Relaxed structures from a DFT study of O on C's site at the Si core of the basal 30° Shockley partial in SiC (P63mc)

They can include metastable forms and reference structures, such as a clean host or a free molecule. Learned potentials proposed many of the starting structures, and made any amorphous part.

The defect in the dipole's cell (C447OSi448, charge -2), relaxed in r2SCAN:
896
Lattice="19.1785 -20.1684 -0.681 18.2296 20.1684 0.7312 0 0 12.3107" pbc="T T T"
C 20.725 -0.31 0.018
Si 11.868 0.266 0.045
Si 17.151 0.311 0.035
Si 20.828 -2.198 0.137
C 15.4 -0.329 0.089
C 17.26 -17.954 0.19
Si 20.83 -17.332 0.19
C 20.9 -5.352 0.243
Si 19.109 -4.727 0.232
C 19.06 -2.832 0.163
C 24.451 -2.797 0.185
Si 15.495 -2.218 0.197
Si 26.238 -2.14 0.195
Si 27.712 0.598 0.197
C 15.549 -15.43 0.298
C 20.887 -15.441 0.251
Si 19.114 -14.811 0.266
C 19.145 -12.912 0.303
C 24.505 -12.927 0.319
Si 15.589 -12.288 0.34
Si 20.929 -12.293 0.3
C 15.594 -10.401 0.335
C 20.934 -10.398 0.306
Si 17.372 -9.772 0.309
Si 22.715 -9.765 0.323
C 17.363 -7.877 0.288
C 22.707 -7.862 0.314
Si 15.584 -7.259 0.303
Si 20.92 -7.244 0.284
C 15.564 -5.374 0.275
Si 13.784 -4.754 0.315
Si 24.478 -4.695 0.274
C 13.745 -2.862 0.278
Si 10.249 -2.314 0.336
C 13.808 -12.898 0.382
C 10.258 -10.385 0.438
C 26.289 -10.405 0.38
Si 12.039 -9.771 0.386
Si 28.071 -9.772 0.443
C 12.033 -7.889 0.362
Si 10.253 -7.282 0.422
Si 26.284 -7.217 0.384
C 10.249 -5.411 0.424
C 26.281 -5.307 0.351
C 28.067 -7.859 0.463
Si 8.477 -4.782 0.495
Si 29.877 -4.68 0.51
C 8.485 -2.905 0.532
C 29.887 -2.742 0.53
C 31.656 -5.339 0.576
Si 4.993 -2.218 0.643
Si 8.662 0.251 0.587
C 3.215 -2.844 0.656
Si 31.704 -2.155 0.653
C 5.068 -0.327 0.74
C 31.753 -0.258 0.808
Si 3.318 0.317 0.767
Si 35.399 0.329 0.825
C 3.422 2.203 0.866
Si 7.047 2.786 0.93
Si 29.988 0.484 1.033
C 8.847 2.116 0.983
Si 33.732 2.85 0.969
C 7.091 4.685 0.994
Si 5.302 5.335 0.964
Si 7.113 7.857 1.042
C 30.205 2.341 1.108
Si 10.698 5.294 1.119
Si 32.018 5.377 1.09
C 10.693 7.21 1.123
Si 28.477 3.024 1.2
C 28.484 4.865 1.196
C 26.706 7.31 1.248
Si 12.473 7.85 1.203
Si 28.49 7.91 1.189
C 12.465 9.752 1.209
Si 24.927 10.402 1.234
C 24.927 12.283 1.226
Si 12.464 12.929 1.234
C 25.008 2.254 1.34
C 12.5 4.683 1.256
C 23.185 4.754 1.336
Si 16.08 5.348 1.328
Si 26.706 5.435 1.262
C 16.055 7.245 1.283
C 21.386 7.265 1.315
Si 17.83 7.876 1.305
Si 23.156 7.899 1.293
C 17.818 9.765 1.29
C 23.15 9.779 1.27
Si 14.247 10.391 1.255
Si 19.596 10.4 1.292
C 14.247 12.294 1.271
C 19.6 12.293 1.296
Si 17.824 12.917 1.301
Si 23.156 12.911 1.27
C 17.846 14.805 1.329
C 23.171 14.793 1.297
Si 16.074 15.442 1.324
Si 21.406 15.433 1.33
C 14.343 2.19 1.42
C 19.711 2.216 1.433
Si 12.524 2.785 1.35
Si 17.922 2.836 1.429
Si 23.233 2.864 1.386
C 17.869 4.726 1.361
Si 21.408 5.372 1.351
C 16.119 17.336 1.382
Si 17.911 17.969 1.403
C 23.374 -0.293 1.534
Si 19.817 0.32 1.54
Si 25.129 0.354 1.456
C 17.984 19.861 1.484
C 18.067 -0.321 1.578
Si 14.455 0.299 1.601
C 19.925 -17.958 1.714
Si 18.161 -17.327 1.736
C 16.399 -2.845 1.736
C 21.74 -2.82 1.697
Si 18.156 -2.209 1.689
Si 23.515 -2.178 1.69
C 12.666 -0.351 1.694
C 18.215 -15.437 1.799
Si 16.447 -14.805 1.837
Si 21.792 -14.819 1.799
C 21.823 -12.916 1.837
Si 18.256 -12.291 1.847
C 18.262 -10.399 1.847
Si 20.041 -9.769 1.842
C 20.032 -7.871 1.825
Si 18.25 -7.252 1.819
C 18.228 -5.363 1.783
C 23.584 -5.335 1.815
Si 16.444 -4.738 1.796
Si 21.786 -4.716 1.775
C 27.198 -2.717 1.817
Si 12.83 -2.232 1.809
C 16.475 -12.909 1.871
Si 12.93 -12.269 1.933
Si 23.609 -12.297 1.855
C 12.93 -10.39 1.918
C 23.611 -10.397 1.868
Si 14.706 -9.769 1.877
Si 25.394 -9.764 1.91
C 14.696 -7.877 1.852
C 25.387 -7.851 1.912
Si 12.914 -7.264 1.889
Si 23.598 -7.232 1.856
C 12.895 -5.377 1.871
Si 11.114 -4.755 1.946
Si 27.188 -4.651 1.896
Si 9.365 -9.77 1.985
C 9.362 -7.895 1.967
Si 7.588 -7.273 2.025
Si 28.965 -7.22 2.016
C 7.596 -5.398 2.045
C 28.973 -5.308 2.025
C 11.068 -2.83 1.951
Si 5.835 -4.747 2.102
Si 32.569 -4.709 2.136
Si 7.662 -2.255 2.113
Si 29.028 -2.121 2.122
C 5.873 -2.856 2.157
C 32.604 -2.807 2.189
Si 2.34 -2.204 2.205
Si 34.41 -2.19 2.242
C 7.823 -0.366 2.19
C 2.41 -0.313 2.282
C 34.481 -0.297 2.342
Si 0.656 0.324 2.303
Si 6.019 0.291 2.269
Si 32.711 0.35 2.38
C 6.123 2.175 2.437
Si 4.339 2.82 2.423
Si 27.592 0.588 2.496
C 32.837 2.234 2.508
C 4.395 4.713 2.486
C 29.226 -0.271 2.567
Si 9.779 2.726 2.612
Si 31.102 2.908 2.617
C 9.793 4.645 2.623
Si 7.999 5.307 2.557
C 8.011 7.221 2.586
C 31.131 4.787 2.652
Si 29.375 5.44 2.725
C 29.38 7.314 2.725
Si 9.794 7.846 2.651
C 9.789 9.754 2.672
Si 11.569 10.392 2.737
C 27.612 2.415 2.769
C 25.822 4.807 2.82
Si 13.396 5.327 2.797
C 13.378 7.229 2.758
C 24.042 7.288 2.832
Si 15.155 7.865 2.808
Si 25.818 7.911 2.792
C 15.144 9.759 2.801
C 20.486 9.771 2.831
C 25.815 9.784 2.768
Si 16.924 10.396 2.825
Si 22.262 10.405 2.813
C 11.567 12.301 2.758
C 16.927 12.293 2.834
C 22.265 12.292 2.811
Si 15.147 12.92 2.819
Si 20.492 12.917 2.835
C 15.167 14.813 2.846
C 11.608 2.135 2.891
C 22.36 2.231 2.942
Si 15.241 2.823 2.949
Si 25.845 2.936 2.856
C 15.194 4.713 2.867
C 20.53 4.736 2.901
Si 18.748 5.36 2.894
Si 24.053 5.403 2.86
C 18.723 7.255 2.852
Si 20.495 7.885 2.85
C 20.512 14.802 2.863
Si 18.744 15.439 2.877
C 18.787 17.33 2.931
C 26.024 -0.252 3.049
C 17.041 2.206 2.977
Si 20.581 2.847 2.96
C 15.408 -0.334 3.134
C 20.709 -0.311 3.097
Si 17.155 0.31 3.092
Si 22.459 0.335 3.052
C 19.056 -2.833 3.242
Si 20.821 -2.198 3.216
C 17.266 -17.954 3.267
Si 20.832 -17.333 3.265
C 20.888 -15.441 3.328
Si 19.114 -14.812 3.344
C 15.565 -5.374 3.35
C 20.898 -5.353 3.321
Si 19.108 -4.728 3.31
C 13.746 -2.866 3.335
C 24.445 -2.79 3.265
Si 15.495 -2.221 3.261
Si 26.228 -2.118 3.29
Si 11.792 0.256 3.294
C 15.554 -15.427 3.377
C 19.145 -12.913 3.381
C 24.503 -12.925 3.397
Si 15.593 -12.284 3.419
Si 20.929 -12.293 3.377
C 15.596 -10.398 3.41
C 20.934 -10.398 3.383
Si 17.373 -9.771 3.386
Si 22.715 -9.766 3.401
C 12.034 -7.888 3.44
C 17.364 -7.877 3.364
C 22.706 -7.863 3.391
Si 15.585 -7.26 3.381
Si 20.919 -7.245 3.362
C 26.281 -5.302 3.425
Si 13.785 -4.756 3.388
Si 24.478 -4.691 3.352
C 13.813 -12.888 3.466
C 10.257 -10.381 3.518
C 26.29 -10.405 3.457
Si 12.039 -9.77 3.464
Si 28.071 -9.77 3.518
C 28.066 -7.856 3.536
Si 10.253 -7.284 3.491
Si 26.284 -7.214 3.459
C 10.247 -5.413 3.494
Si 8.475 -4.788 3.584
Si 29.89 -4.694 3.6
C 8.473 -2.915 3.643
Si 10.228 -2.313 3.597
C 31.668 -5.348 3.653
C 3.215 -2.844 3.727
C 29.928 -2.799 3.654
Si 4.994 -2.218 3.712
Si 31.738 -2.176 3.75
C 5.077 -0.326 3.783
Si 3.321 0.316 3.824
Si 8.591 0.265 3.835
C 31.85 -0.285 3.928
Si 35.407 0.329 3.896
C 3.424 2.202 3.94
Si 30.1 0.373 4.043
Si 7.032 2.803 4.016
Si 33.741 2.853 4.046
Si 5.299 5.339 4.042
C 8.812 2.139 4.079
C 30.205 2.263 4.145
C 7.083 4.695 4.072
Si 7.113 7.856 4.119
C 10.218 -0.505 4.157
Si 10.699 5.295 4.194
Si 32.028 5.393 4.175
C 10.694 7.21 4.198
Si 28.48 2.96 4.275
C 12.505 4.688 4.327
C 28.49 4.83 4.276
Si 26.714 5.426 4.341
C 26.711 7.305 4.325
Si 12.474 7.85 4.28
Si 28.491 7.915 4.271
C 12.466 9.752 4.285
C 23.15 9.78 4.349
Si 14.248 10.39 4.332
Si 24.927 10.404 4.313
C 14.25 12.291 4.348
C 24.927 12.285 4.303
Si 12.47 12.925 4.311
Si 23.156 12.912 4.345
C 24.991 2.265 4.415
Si 12.537 2.795 4.421
C 17.867 4.725 4.44
C 23.18 4.757 4.413
Si 16.078 5.347 4.406
Si 21.406 5.374 4.429
C 16.054 7.244 4.36
C 21.385 7.267 4.393
Si 17.829 7.876 4.383
Si 23.155 7.9 4.371
C 17.818 9.765 4.367
Si 19.596 10.4 4.37
C 19.6 12.293 4.373
Si 17.824 12.917 4.378
C 17.846 14.806 4.406
C 23.171 14.794 4.37
Si 16.074 15.442 4.399
Si 21.406 15.434 4.405
Si 25.091 0.37 4.532
C 14.36 2.191 4.493
C 19.707 2.215 4.513
Si 17.919 2.835 4.508
Si 23.223 2.869 4.463
C 16.12 17.337 4.452
Si 17.912 17.968 4.478
C 23.351 -0.291 4.606
Si 19.804 0.32 4.62
C 17.989 19.86 4.558
C 18.047 -0.32 4.659
Si 14.54 0.297 4.664
C 19.929 -17.96 4.792
Si 18.164 -17.33 4.816
C 16.387 -2.842 4.815
C 21.734 -2.822 4.774
Si 18.148 -2.209 4.768
Si 23.504 -2.175 4.766
C 12.85 -0.367 4.751
C 18.216 -15.439 4.878
Si 16.449 -14.808 4.917
Si 21.789 -14.815 4.878
C 21.821 -12.914 4.915
Si 18.256 -12.292 4.925
Si 23.608 -12.298 4.933
C 18.261 -10.4 4.925
C 23.611 -10.398 4.946
Si 20.04 -9.77 4.92
C 14.707 -7.891 4.93
C 20.031 -7.871 4.903
Si 18.248 -7.252 4.897
Si 23.598 -7.233 4.932
C 12.929 -5.416 4.948
C 18.224 -5.363 4.861
C 23.582 -5.338 4.89
Si 16.439 -4.737 4.875
Si 21.785 -4.718 4.852
C 27.195 -2.734 4.891
Si 12.876 -2.26 4.883
C 16.475 -12.91 4.951
Si 12.931 -12.269 5.014
C 12.931 -10.39 4.998
Si 14.71 -9.775 4.955
Si 25.394 -9.764 4.986
C 9.364 -7.887 5.047
C 25.388 -7.851 4.987
Si 12.931 -7.284 4.967
Si 11.154 -4.835 5.02
Si 27.187 -4.661 4.97
C 11.169 -3.006 5.02
Si 9.367 -9.767 5.065
Si 7.587 -7.274 5.105
Si 28.963 -7.23 5.093
C 7.588 -5.403 5.125
C 28.971 -5.327 5.102
Si 5.825 -4.753 5.18
Si 32.581 -4.724 5.214
C 5.84 -2.869 5.236
Si 7.599 -2.248 5.195
Si 29.02 -2.141 5.19
C 32.634 -2.83 5.273
Si 2.348 -2.205 5.282
Si 34.43 -2.197 5.322
C 7.611 -0.357 5.289
C 2.429 -0.313 5.358
C 34.528 -0.306 5.425
Si 0.665 0.322 5.38
Si 5.923 0.306 5.36
C 29.151 -0.259 5.517
Si 32.781 0.338 5.455
C 6.099 2.188 5.517
Si 4.329 2.83 5.502
C 32.85 2.225 5.581
C 4.388 4.72 5.564
Si 8.002 5.306 5.634
Si 9.797 2.74 5.68
Si 31.104 2.878 5.665
C 9.799 4.652 5.699
C 31.131 4.764 5.716
C 8.011 7.22 5.664
Si 9.794 7.845 5.728
C 9.788 9.752 5.748
C 27.588 2.384 5.808
Si 29.379 5.431 5.792
C 13.377 7.227 5.836
C 29.382 7.307 5.8
C 25.816 9.784 5.846
Si 11.569 10.389 5.814
C 11.568 12.297 5.834
C 10.243 -0.513 5.896
Si 25.836 2.934 5.922
C 15.192 4.712 5.948
C 25.822 4.803 5.896
Si 13.394 5.324 5.878
Si 24.053 5.403 5.936
C 18.723 7.255 5.929
C 24.043 7.287 5.909
Si 15.155 7.863 5.886
Si 20.496 7.885 5.928
Si 25.82 7.908 5.868
C 15.144 9.757 5.878
C 20.486 9.771 5.909
Si 16.925 10.394 5.903
Si 22.262 10.405 5.891
C 16.93 12.289 5.912
C 22.266 12.293 5.889
Si 15.151 12.915 5.897
Si 20.493 12.918 5.913
C 15.176 14.805 5.923
C 20.514 14.803 5.94
C 11.639 2.154 5.95
C 22.36 2.23 6.023
Si 15.238 2.822 6.03
Si 20.581 2.847 6.039
C 20.53 4.736 5.979
Si 18.749 5.36 5.971
Si 18.745 15.438 5.954
C 18.791 17.331 6.007
C 25.944 -0.287 6.064
Si 22.456 0.335 6.131
Si 27.585 0.561 6.146
C 17.039 2.206 6.06
C 15.401 -0.33 6.245
C 20.708 -0.312 6.177
Si 11.868 0.266 6.201
Si 17.151 0.311 6.191
C 17.267 -17.958 6.347
Si 20.831 -17.333 6.347
C 19.054 -2.834 6.319
C 24.431 -2.804 6.34
Si 20.819 -2.2 6.294
Si 26.207 -2.14 6.348
C 20.887 -15.442 6.406
Si 19.114 -14.813 6.423
C 17.363 -7.878 6.443
Si 20.919 -7.246 6.439
C 15.564 -5.374 6.431
C 20.898 -5.354 6.398
Si 19.107 -4.729 6.387
Si 24.473 -4.7 6.429
C 13.745 -2.862 6.434
Si 15.495 -2.218 6.352
C 15.553 -15.435 6.457
C 13.809 -12.906 6.545
C 19.145 -12.914 6.459
C 24.505 -12.928 6.474
Si 15.589 -12.291 6.499
Si 20.929 -12.293 6.456
C 15.594 -10.403 6.491
C 20.934 -10.398 6.462
C 26.288 -10.408 6.534
Si 12.038 -9.772 6.543
Si 17.371 -9.773 6.465
Si 22.715 -9.766 6.478
C 12.033 -7.889 6.518
C 22.706 -7.863 6.469
Si 15.584 -7.26 6.459
Si 26.283 -7.219 6.535
C 26.279 -5.308 6.501
Si 13.784 -4.754 6.471
Si 10.249 -2.314 6.492
C 10.258 -10.388 6.596
Si 28.07 -9.776 6.595
C 28.064 -7.866 6.613
Si 10.253 -7.282 6.578
C 10.249 -5.411 6.579
C 31.673 -5.36 6.729
Si 8.477 -4.782 6.651
Si 29.895 -4.713 6.665
C 8.485 -2.905 6.688
C 29.944 -2.819 6.706
Si 8.662 0.251 6.742
C 3.213 -2.844 6.811
Si 4.992 -2.218 6.799
Si 31.755 -2.196 6.813
C 5.068 -0.327 6.895
Si 3.317 0.316 6.922
C 31.889 -0.304 6.966
Si 30.159 0.349 7.011
Si 35.421 0.325 6.98
C 3.422 2.202 7.022
C 8.847 2.116 7.138
Si 7.047 2.786 7.085
Si 33.74 2.845 7.125
C 7.091 4.684 7.149
Si 5.302 5.334 7.119
C 30.206 2.243 7.194
Si 7.113 7.855 7.196
Si 28.486 2.971 7.324
C 28.492 4.829 7.342
Si 10.697 5.293 7.274
Si 32.02 5.367 7.253
C 10.693 7.209 7.277
Si 28.492 7.906 7.348
C 12.5 4.683 7.411
Si 26.715 5.421 7.415
C 16.055 7.244 7.438
C 26.711 7.299 7.402
Si 12.474 7.849 7.358
Si 23.157 7.897 7.449
C 12.466 9.75 7.362
C 17.819 9.764 7.445
C 23.15 9.777 7.427
Si 14.249 10.387 7.41
Si 19.597 10.399 7.448
Si 24.927 10.402 7.391
C 14.253 12.286 7.425
C 24.927 12.283 7.382
Si 12.472 12.916 7.388
Si 23.156 12.911 7.425
C 25.002 2.251 7.492
Si 12.524 2.785 7.505
Si 23.229 2.864 7.542
C 17.869 4.725 7.518
C 23.185 4.753 7.491
Si 16.08 5.348 7.483
Si 21.408 5.372 7.507
C 21.386 7.264 7.471
Si 17.83 7.875 7.46
C 19.602 12.292 7.451
Si 17.826 12.915 7.456
C 17.85 14.803 7.484
C 23.17 14.793 7.453
Si 16.079 15.437 7.477
Si 21.405 15.433 7.485
C 16.13 17.331 7.534
Si 25.084 0.349 7.612
C 14.343 2.189 7.576
C 19.711 2.216 7.593
Si 17.922 2.836 7.587
Si 17.918 17.966 7.558
C 17.999 19.858 7.639
C 18.066 -0.321 7.738
C 23.35 -0.299 7.695
Si 19.815 0.32 7.702
Si 18.155 -2.21 7.847
Si 23.504 -2.184 7.847
C 12.666 -0.351 7.849
Si 14.455 0.299 7.757
C 19.926 -17.96 7.872
Si 18.162 -17.33 7.896
C 18.228 -5.364 7.939
Si 21.783 -4.719 7.931
C 16.398 -2.845 7.892
C 21.733 -2.824 7.853
C 18.216 -15.44 7.956
Si 16.448 -14.81 7.994
Si 21.792 -14.82 7.955
C 16.476 -12.913 8.028
C 21.823 -12.917 7.993
Si 18.256 -12.293 8.003
Si 23.608 -12.298 8.01
C 18.262 -10.401 8.002
C 23.611 -10.399 8.024
Si 14.704 -9.772 8.032
Si 20.041 -9.77 7.998
C 14.695 -7.879 8.008
C 20.032 -7.872 7.981
Si 12.914 -7.264 8.045
Si 18.249 -7.253 7.975
Si 23.597 -7.235 8.011
C 12.895 -5.377 8.026
C 23.581 -5.339 7.97
Si 16.444 -4.738 7.952
Si 27.19 -4.669 8.042
C 27.208 -2.736 7.955
Si 12.831 -2.232 7.965
Si 12.928 -12.277 8.09
C 12.928 -10.397 8.074
Si 9.365 -9.772 8.141
Si 25.394 -9.767 8.064
C 9.361 -7.896 8.123
C 25.387 -7.855 8.064
Si 11.114 -4.755 8.101
C 11.068 -2.83 8.106
Si 7.588 -7.273 8.181
Si 28.963 -7.242 8.166
C 7.596 -5.399 8.2
C 28.971 -5.345 8.169
Si 29.059 -2.181 8.23
Si 5.835 -4.747 8.257
Si 32.584 -4.735 8.29
C 5.872 -2.856 8.312
C 32.637 -2.84 8.348
Si 7.661 -2.255 8.269
C 7.822 -0.366 8.345
Si 2.341 -2.205 8.362
Si 34.432 -2.203 8.4
C 2.412 -0.314 8.44
Si 6.018 0.291 8.424
C 29.297 -0.314 8.489
C 34.52 -0.312 8.505
Si 0.657 0.322 8.463
Si 32.768 0.322 8.534
Si 27.65 0.539 8.492
C 6.123 2.175 8.592
Si 4.339 2.819 8.579
C 4.395 4.713 8.642
C 32.841 2.208 8.66
Si 7.999 5.306 8.713
C 8.011 7.219 8.741
Si 9.779 2.726 8.767
Si 31.085 2.831 8.75
C 9.793 4.645 8.778
C 31.12 4.729 8.802
Si 9.793 7.844 8.806
C 9.788 9.751 8.826
C 27.629 2.354 8.887
Si 29.371 5.408 8.877
C 13.378 7.228 8.913
C 29.38 7.291 8.88
Si 25.822 7.903 8.946
C 25.816 9.778 8.923
Si 11.57 10.386 8.891
C 11.57 12.291 8.912
C 11.608 2.135 9.046
Si 25.862 2.912 9.001
C 15.194 4.712 9.023
C 25.833 4.788 8.971
Si 13.396 5.326 8.953
Si 18.75 5.359 9.05
Si 24.061 5.394 9.014
C 18.724 7.254 9.007
C 24.047 7.281 8.986
Si 15.156 7.863 8.964
Si 20.496 7.884 9.006
C 15.146 9.755 8.956
C 20.486 9.77 8.986
Si 16.926 10.392 8.98
Si 22.262 10.404 8.969
C 16.932 12.288 8.99
C 22.265 12.291 8.967
Si 15.153 12.911 8.974
Si 20.493 12.916 8.991
C 15.179 14.801 9.001
C 20.513 14.801 9.019
Si 18.744 15.437 9.033
C 17.041 2.206 9.134
C 22.367 2.229 9.102
Si 15.241 2.823 9.105
Si 20.585 2.846 9.118
C 20.532 4.735 9.057
C 18.788 17.329 9.089
C 26.078 -0.259 9.154
Si 17.155 0.311 9.25
Si 22.47 0.334 9.222
C 15.408 -0.334 9.29
C 20.717 -0.311 9.261
C 17.261 -17.958 9.425
Si 20.832 -17.334 9.422
C 19.057 -2.833 9.4
C 24.451 -2.794 9.413
Si 15.495 -2.221 9.418
Si 20.824 -2.199 9.375
Si 26.239 -2.132 9.423
Si 11.792 0.256 9.449
C 15.551 -15.435 9.532
C 20.888 -15.442 9.484
Si 19.115 -14.812 9.5
C 19.146 -12.913 9.537
Si 20.929 -12.293 9.533
C 20.934 -10.398 9.539
Si 17.371 -9.773 9.542
C 17.363 -7.878 9.52
C 22.707 -7.864 9.548
Si 15.584 -7.261 9.536
Si 20.92 -7.245 9.518
C 15.565 -5.375 9.506
C 20.899 -5.353 9.478
Si 13.785 -4.756 9.543
Si 19.108 -4.728 9.467
Si 24.479 -4.696 9.504
C 13.746 -2.866 9.491
C 13.809 -12.906 9.617
C 24.503 -12.925 9.552
Si 15.589 -12.291 9.573
C 15.594 -10.403 9.565
C 26.289 -10.407 9.613
Si 12.038 -9.773 9.618
Si 22.715 -9.766 9.557
C 12.033 -7.89 9.595
Si 10.252 -7.284 9.646
Si 26.283 -7.223 9.611
C 10.247 -5.414 9.649
C 26.279 -5.315 9.573
C 10.257 -10.388 9.671
Si 28.071 -9.775 9.675
C 28.066 -7.864 9.693
Si 8.475 -4.788 9.739
Si 29.9 -4.749 9.727
C 31.68 -5.372 9.807
C 8.473 -2.915 9.798
C 29.953 -2.883 9.751
Si 10.228 -2.313 9.752
C 3.215 -2.844 9.884
Si 4.994 -2.218 9.868
Si 31.754 -2.219 9.888
C 5.077 -0.326 9.939
Si 3.321 0.316 9.981
Si 8.591 0.265 9.99
Si 30.124 0.265 10.018
C 31.862 -0.327 10.054
Si 35.406 0.324 10.065
C 3.424 2.202 10.097
C 8.812 2.139 10.234
Si 7.032 2.802 10.172
Si 33.734 2.844 10.203
C 7.083 4.695 10.228
Si 5.299 5.339 10.197
C 10.218 -0.505 10.312
C 30.181 2.152 10.311
Si 10.699 5.294 10.349
Si 32.019 5.367 10.326
Si 7.112 7.855 10.274
Si 28.477 2.901 10.424
C 28.489 4.786 10.426
C 10.693 7.21 10.354
Si 12.474 7.848 10.436
Si 28.491 7.906 10.423
C 12.466 9.749 10.442
C 12.505 4.688 10.483
Si 26.718 5.408 10.494
C 16.054 7.243 10.516
C 21.387 7.264 10.548
C 26.714 7.292 10.48
Si 17.83 7.874 10.539
Si 23.157 7.896 10.525
C 17.818 9.763 10.524
C 23.15 9.777 10.503
Si 14.251 10.385 10.488
Si 19.597 10.399 10.526
Si 24.927 10.402 10.467
C 14.256 12.282 10.503
C 19.601 12.292 10.529
C 24.927 12.284 10.458
Si 12.477 12.909 10.466
Si 17.825 12.915 10.535
Si 23.156 12.912 10.501
C 23.171 14.793 10.526
C 14.359 2.191 10.648
C 25.02 2.257 10.57
Si 12.537 2.795 10.577
Si 23.242 2.861 10.618
C 17.868 4.724 10.595
C 23.189 4.751 10.568
Si 16.079 5.346 10.562
Si 21.411 5.37 10.583
C 17.848 14.803 10.563
Si 16.076 15.437 10.558
Si 21.406 15.433 10.561
C 16.123 17.331 10.618
Si 17.914 17.966 10.639
Si 25.178 0.365 10.684
C 19.71 2.215 10.67
Si 17.92 2.834 10.664
C 17.989 19.858 10.722
C 18.05 -0.319 10.816
C 23.408 -0.288 10.765
Si 14.539 0.298 10.82
Si 19.809 0.32 10.779
C 19.928 -17.96 10.948
C 21.746 -2.818 10.929
Si 18.149 -2.208 10.924
Si 23.524 -2.174 10.922
C 12.849 -0.367 10.906
Si 18.161 -17.329 10.972
C 18.215 -15.438 11.033
Si 21.789 -14.815 11.034
C 18.225 -5.363 11.017
C 23.586 -5.336 11.046
Si 16.439 -4.736 11.03
Si 21.789 -4.715 11.008
C 16.388 -2.841 10.97
C 27.187 -2.771 11.028
Si 12.876 -2.259 11.039
O 29.089 -0.62 11.009
Si 16.446 -14.809 11.07
C 16.475 -12.911 11.104
C 21.822 -12.914 11.071
Si 18.256 -12.292 11.08
Si 23.608 -12.298 11.089
C 18.261 -10.4 11.08
C 23.612 -10.397 11.102
Si 14.709 -9.777 11.109
Si 20.04 -9.769 11.075
Si 25.394 -9.764 11.143
C 14.706 -7.892 11.085
C 20.031 -7.871 11.059
C 25.389 -7.852 11.145
Si 12.931 -7.284 11.122
Si 18.248 -7.252 11.053
Si 23.599 -7.232 11.089
C 12.928 -5.417 11.103
Si 27.177 -4.685 11.119
Si 12.928 -12.273 11.163
C 12.93 -10.393 11.151
Si 9.367 -9.768 11.218
C 9.364 -7.888 11.201
Si 11.154 -4.835 11.175
C 11.168 -3.006 11.175
Si 29.005 -2.269 11.21
Si 7.587 -7.275 11.259
Si 28.964 -7.234 11.251
C 7.588 -5.403 11.28
C 28.971 -5.33 11.253
Si 5.825 -4.753 11.336
Si 32.575 -4.724 11.374
C 5.84 -2.869 11.392
C 32.618 -2.828 11.438
Si 2.347 -2.205 11.439
Si 7.599 -2.248 11.35
C 7.612 -0.357 11.445
Si 34.417 -2.197 11.482
C 2.428 -0.313 11.516
Si 0.663 0.322 11.54
Si 5.923 0.306 11.515
C 34.489 -0.305 11.589
Si 32.725 0.338 11.619
C 6.099 2.188 11.673
C 32.833 2.221 11.736
Si 4.329 2.831 11.658
C 4.389 4.72 11.72
Si 9.797 2.74 11.836
Si 31.082 2.852 11.835
Si 8.002 5.307 11.789
C 8.011 7.22 11.819
C 9.798 4.652 11.855
C 31.121 4.747 11.866
Si 29.372 5.422 11.942
Si 9.794 7.845 11.884
C 9.788 9.752 11.905
C 27.609 2.377 11.994
Si 13.394 5.324 12.034
C 13.377 7.227 11.993
C 29.38 7.3 11.951
Si 15.155 7.863 12.043
Si 25.82 7.907 12.021
C 15.144 9.757 12.036
C 25.816 9.783 11.998
Si 11.57 10.388 11.97
Si 22.263 10.404 12.046
C 11.569 12.295 11.991
C 22.266 12.293 12.044
C 10.243 -0.513 12.052
C 11.639 2.154 12.106
Si 25.852 2.925 12.087
C 15.192 4.712 12.103
C 20.533 4.735 12.133
C 25.826 4.799 12.054
Si 18.751 5.359 12.126
Si 24.057 5.399 12.091
C 18.724 7.254 12.085
C 24.044 7.285 12.064
Si 20.497 7.884 12.083
C 20.487 9.77 12.064
Si 16.925 10.394 12.059
C 16.929 12.29 12.068
Si 15.15 12.915 12.052
Si 20.493 12.917 12.069
C 15.172 14.806 12.081
C 20.514 14.802 12.097
Si 18.745 15.438 12.111
C 26.063 -0.286 12.226
C 17.038 2.206 12.215
C 22.37 2.229 12.175
Si 15.237 2.822 12.185
Si 20.588 2.846 12.192
C 18.791 17.331 12.167
Si 22.483 0.335 12.283
